Relaxed surfaces of BaRu2O6 (P-31m)

Miller indices refer to the conventional cell with roughly a = 5.2 Å, c = 5.6 Å. A slab's termination, or an adsorbate's site, needn't be the most stable one. Unless it was free, the lattice is the bulk crystal's, which may come from another functional.

A (10-11) slab with H added as an adsorbate (Ba3HO18Ru6, net moment 1 μB), relaxed in RPBE with the first 18 atoms held:
28
Lattice="5.3476 0 0 2.6738 7.3536 0 0 0 25.2599" pbc="T T F"
O 2.811 2.775 6.316
O 4.295 0.254 6.782
Ru 2.755 1.336 7.281
O 4.371 7.111 7.381
Ba 5.409 4.5 7.952
O 1.019 1.969 8.213
Ru 5.388 0.335 8.343
O 3.735 1.411 8.87
O 7.442 5.816 8.887
O 0.644 0.083 10.22
O 4.32 4.706 10.286
Ru 2.672 5.693 10.756
O 1.631 4.036 11.151
Ba 2.675 1.521 11.38
O 6.392 6.358 11.612
Ru 5.35 4.701 12.006
O 4.705 2.958 12.542
O 3.702 5.688 12.476
O 1.603 1.667 13.919
O 5.923 4.567 13.884
Ru 5.261 2.712 14.384
O 4.333 0.992 14.653
Ba 2.667 5.872 14.789
Ru 2.653 1.7 15.463
O 3.682 3.269 15.536
O 6.328 2.831 16.18
O 2.337 0.395 16.583
H 5.87 2.412 16.929

A (10-11) slab with H added as an adsorbate (Ba3HO18Ru6, net moment 1 μB), relaxed in RPBE with the first 18 atoms held:
28
Lattice="5.3476 0 0 2.6738 7.3536 0 0 0 25.2599" pbc="T T F"
O 2.811 2.775 6.316
O 4.295 0.254 6.782
Ru 2.755 1.336 7.281
O 4.371 7.111 7.381
Ba 5.409 4.5 7.952
O 1.019 1.969 8.213
Ru 5.388 0.335 8.343
O 3.735 1.411 8.87
O 7.442 5.816 8.887
O 0.644 0.083 10.22
O 4.32 4.706 10.286
Ru 2.672 5.693 10.756
O 1.631 4.036 11.151
Ba 2.675 1.521 11.38
O 6.392 6.358 11.612
Ru 5.35 4.701 12.006
O 4.705 2.958 12.542
O 3.702 5.688 12.476
O 1.609 1.757 13.907
O 5.9 4.633 13.863
Ru 5.217 2.724 14.432
O 4.307 1.029 14.672
Ba 2.585 5.913 14.733
Ru 2.604 1.901 15.434
O 3.655 3.436 15.49
O 6.286 2.845 15.949
O 2.375 0.458 16.708
H 1.692 0.729 17.35

A (10-11) slab with CH3 added as an adsorbate (Ba3CH3O18Ru6, net moment 1 μB), relaxed in RPBE with the first 18 atoms held:
31
Lattice="5.3476 0 0 2.6738 7.3536 0 0 0 25.2599" pbc="T T F"
O 2.811 2.775 6.316
O 4.295 0.254 6.782
Ru 2.755 1.336 7.281
O 4.371 7.111 7.381
Ba 5.409 4.5 7.952
O 1.019 1.969 8.213
Ru 5.388 0.335 8.343
O 3.735 1.411 8.87
O 7.442 5.816 8.887
O 0.644 0.083 10.22
O 4.32 4.706 10.286
Ru 2.672 5.693 10.756
O 1.631 4.036 11.151
Ba 2.675 1.521 11.38
O 6.392 6.358 11.612
Ru 5.35 4.701 12.006
O 4.705 2.958 12.542
O 3.702 5.688 12.476
O 1.595 1.685 13.904
O 5.908 4.571 13.888
Ru 5.249 2.707 14.386
O 4.322 0.982 14.594
Ba 2.658 5.882 14.766
Ru 2.65 1.669 15.44
O 3.662 3.249 15.531
O 6.323 2.751 16.164
O 2.381 0.302 16.505
C 5.885 2.674 17.519
H 5.126 3.446 17.709
H 5.456 1.685 17.757
H 1.399 2.845 18.184

A (10-11) slab with CH3 added as an adsorbate (Ba3CH3O18Ru6, net moment 1 μB), relaxed in RPBE with the first 18 atoms held:
31
Lattice="5.3476 0 0 2.6738 7.3536 0 0 0 25.2599" pbc="T T F"
O 2.811 2.775 6.316
O 4.295 0.254 6.782
Ru 2.755 1.336 7.281
O 4.371 7.111 7.381
Ba 5.409 4.5 7.952
O 1.019 1.969 8.213
Ru 5.388 0.335 8.343
O 3.735 1.411 8.87
O 7.442 5.816 8.887
O 0.644 0.083 10.22
O 4.32 4.706 10.286
Ru 2.672 5.693 10.756
O 1.631 4.036 11.151
Ba 2.675 1.521 11.38
O 6.392 6.358 11.612
Ru 5.35 4.701 12.006
O 4.705 2.958 12.542
O 3.702 5.688 12.476
O 5.896 4.536 13.908
O 1.411 1.503 13.978
O 4.107 1.065 14.436
Ru 5.18 2.704 14.398
Ba 2.556 6.055 14.672
O 3.501 3.281 15.43
Ru 2.535 1.67 15.471
O 6.116 2.522 16.243
O 2.544 0.364 16.626
H 6.806 4.209 17.289
C 6.066 3.391 17.367
H 5.061 3.826 17.461
H 6.3 2.815 18.278
